Relaxed structures from a DFT study of one Ar atom on free-standing graphene with a divacancy whose 4 rim atoms are replaced by O

They can include metastable forms, forms that only their symmetry keeps from distorting, and reference structures, such as a clean host or a free molecule. Many lattices were held, and may come from another functional. Learned potentials proposed many of the starting structures, and made any amorphous part.

A sheet (66 C and 4 O atoms), relaxed in r2SCAN+rVV10:
70
Lattice="14.7365 0 0 -7.3683 12.7622 0 0 0 14" pbc="T T F"
C 11.688 0.3 7
O 1.857 0.404 7
C 4.275 0.367 7
C 6.751 0.354 7
C 9.225 0.351 7
C 11.751 1.724 7
O -0.578 1.81 7
C 1.84 1.786 7
C 4.297 1.794 7
C 6.765 1.773 7
C 9.242 1.762 7
C 0.627 2.486 7
C 3.067 2.496 7.001
C 5.527 2.484 7
C 7.998 2.475 7
C 10.489 2.452 7
C 12.952 2.49 7
C -1.82 3.886 7
C 0.628 3.904 7
C 3.072 3.909 7
C 5.532 3.903 7
C 7.994 3.893 7
C 10.463 3.877 7
C -0.596 4.618 7
C 1.85 4.615 7
C 4.305 4.611 7
C 6.762 4.604 7
C 9.224 4.598 7
C 11.677 4.598 7
C -3.069 6.024 7
C -0.612 6.028 7
C 1.84 6.034 7
C 4.299 6.026 7
C 6.754 6.02 7
C 9.215 6.017 7
C -1.847 6.745 7
C 0.615 6.742 7
C 3.07 6.736 7
C 5.528 6.728 7
C 7.98 6.734 7
C 10.437 6.739 7
C 5.519 8.147 7
C 7.964 8.144 7
C -4.309 8.164 6.999
C -1.855 8.164 7
C 0.607 8.158 7
C 3.063 8.152 7
C -3.095 8.885 7
C -0.626 8.869 7
C 1.837 8.859 7
C 4.296 8.853 7
C 6.74 8.859 7
C 9.188 8.876 7
C -5.584 10.273 7
C -3.121 10.31 7
C -0.63 10.287 7
C 1.842 10.278 7
C 4.302 10.267 7
C 6.741 10.276 7
C -4.382 11.038 7
C -1.874 11 7
C 0.603 10.989 7
C 3.071 10.969 7
C 5.529 10.976 7
O 7.946 10.952 7
C -1.856 12.412 7
C 0.617 12.408 7
C 3.093 12.396 7
O 5.512 12.358 7
C -4.32 12.462 7

A sheet (1 Ar, 66 C and 4 O atoms), relaxed in r2SCAN+rVV10:
71
Lattice="14.7365 0 0 -7.3683 12.7622 0 0 0 14" pbc="T T F"
C 9.224 0.349 5.619
C 11.688 0.299 5.611
O 1.856 0.403 5.603
C 4.274 0.365 5.617
C 6.75 0.353 5.621
C 11.75 1.722 5.614
O -0.579 1.809 5.603
C 1.839 1.785 5.614
C 4.297 1.792 5.619
C 6.764 1.772 5.621
C 9.242 1.761 5.62
C 0.627 2.485 5.614
C 3.066 2.494 5.619
C 5.526 2.483 5.621
C 7.998 2.474 5.621
C 10.488 2.451 5.618
C 12.952 2.488 5.612
C -1.821 3.884 5.618
C 0.627 3.902 5.62
C 3.071 3.908 5.623
C 5.531 3.902 5.623
C 7.993 3.892 5.622
C 10.463 3.876 5.62
C -0.596 4.617 5.619
C 1.849 4.614 5.623
C 4.304 4.609 5.624
C 6.761 4.603 5.623
C 9.223 4.596 5.621
C 11.676 4.597 5.62
C -3.069 6.022 5.621
C -0.613 6.027 5.622
C 1.84 6.033 5.624
C 4.298 6.025 5.624
C 6.753 6.019 5.622
C 9.215 6.016 5.621
C -1.848 6.744 5.622
C 0.614 6.741 5.623
C 3.069 6.735 5.624
C 5.527 6.727 5.623
C 7.979 6.732 5.62
C 10.436 6.737 5.621
C 5.518 8.146 5.62
C 7.963 8.143 5.617
C -4.309 8.163 5.62
C -1.856 8.163 5.621
C 0.606 8.157 5.623
C 3.062 8.15 5.623
C -3.096 8.884 5.62
C -0.626 8.868 5.622
C 1.836 8.858 5.622
C 4.295 8.851 5.62
C 6.739 8.857 5.617
C 9.187 8.875 5.616
C -5.585 10.271 5.611
C -3.122 10.309 5.618
C -0.631 10.286 5.621
C 1.841 10.277 5.62
C 4.301 10.265 5.617
C 6.74 10.274 5.611
C -4.383 11.037 5.614
C -1.875 10.999 5.62
C 0.603 10.988 5.621
C 3.07 10.967 5.617
C 5.528 10.974 5.612
O 7.946 10.951 5.601
C -1.857 12.41 5.62
C 0.617 12.407 5.621
C 3.092 12.394 5.616
O 5.511 12.356 5.601
C -4.321 12.461 5.612
Ar 0.035 0.039 8.399

A sheet (1 Ar, 66 C and 4 O atoms), relaxed in r2SCAN+rVV10:
71
Lattice="14.7365 0 0 -7.3683 12.7622 0 0 0 14" pbc="T T F"
Ar 7.335 12.693 5.607
C 11.689 0.302 8.384
O 1.857 0.406 8.39
C 4.276 0.368 8.378
C 6.752 0.356 8.376
C 9.226 0.352 8.377
C 11.752 1.725 8.381
O -0.577 1.812 8.39
C 1.841 1.788 8.381
C 4.298 1.795 8.377
C 6.766 1.774 8.376
C 9.243 1.764 8.377
C 0.628 2.488 8.38
C 3.067 2.497 8.376
C 5.528 2.486 8.376
C 7.999 2.477 8.376
C 10.49 2.454 8.378
C 12.954 2.491 8.382
C -1.819 3.887 8.378
C 0.629 3.905 8.376
C 3.073 3.911 8.374
C 5.532 3.905 8.375
C 7.995 3.895 8.376
C 10.464 3.879 8.377
C -0.595 4.62 8.377
C 1.851 4.617 8.374
C 4.306 4.612 8.374
C 6.763 4.606 8.375
C 9.225 4.599 8.376
C 11.678 4.6 8.377
C -3.068 6.025 8.376
C -0.611 6.03 8.376
C 1.841 6.035 8.374
C 4.3 6.028 8.374
C 6.755 6.022 8.376
C 9.216 6.019 8.376
C -1.846 6.747 8.376
C 0.616 6.744 8.374
C 3.07 6.738 8.374
C 5.529 6.73 8.375
C 7.981 6.735 8.377
C 10.438 6.74 8.376
C 5.52 8.149 8.377
C 7.965 8.146 8.379
C -4.308 8.166 8.377
C -1.854 8.166 8.376
C 0.607 8.16 8.375
C 3.064 8.153 8.375
C -3.094 8.887 8.377
C -0.625 8.871 8.375
C 1.838 8.861 8.375
C 4.297 8.854 8.376
C 6.741 8.86 8.38
C 9.189 8.878 8.38
C -5.583 10.274 8.384
C -3.12 10.312 8.378
C -0.629 10.289 8.376
C 1.843 10.28 8.377
C 4.303 10.268 8.379
C 6.742 10.277 8.384
C -4.382 11.04 8.381
C -1.873 11.002 8.377
C 0.604 10.991 8.376
C 3.072 10.97 8.379
C 5.53 10.977 8.383
O 7.947 10.954 8.393
C -1.855 12.413 8.376
C 0.618 12.41 8.376
C 3.094 12.397 8.379
O 5.513 12.36 8.393
C -4.319 12.464 8.382
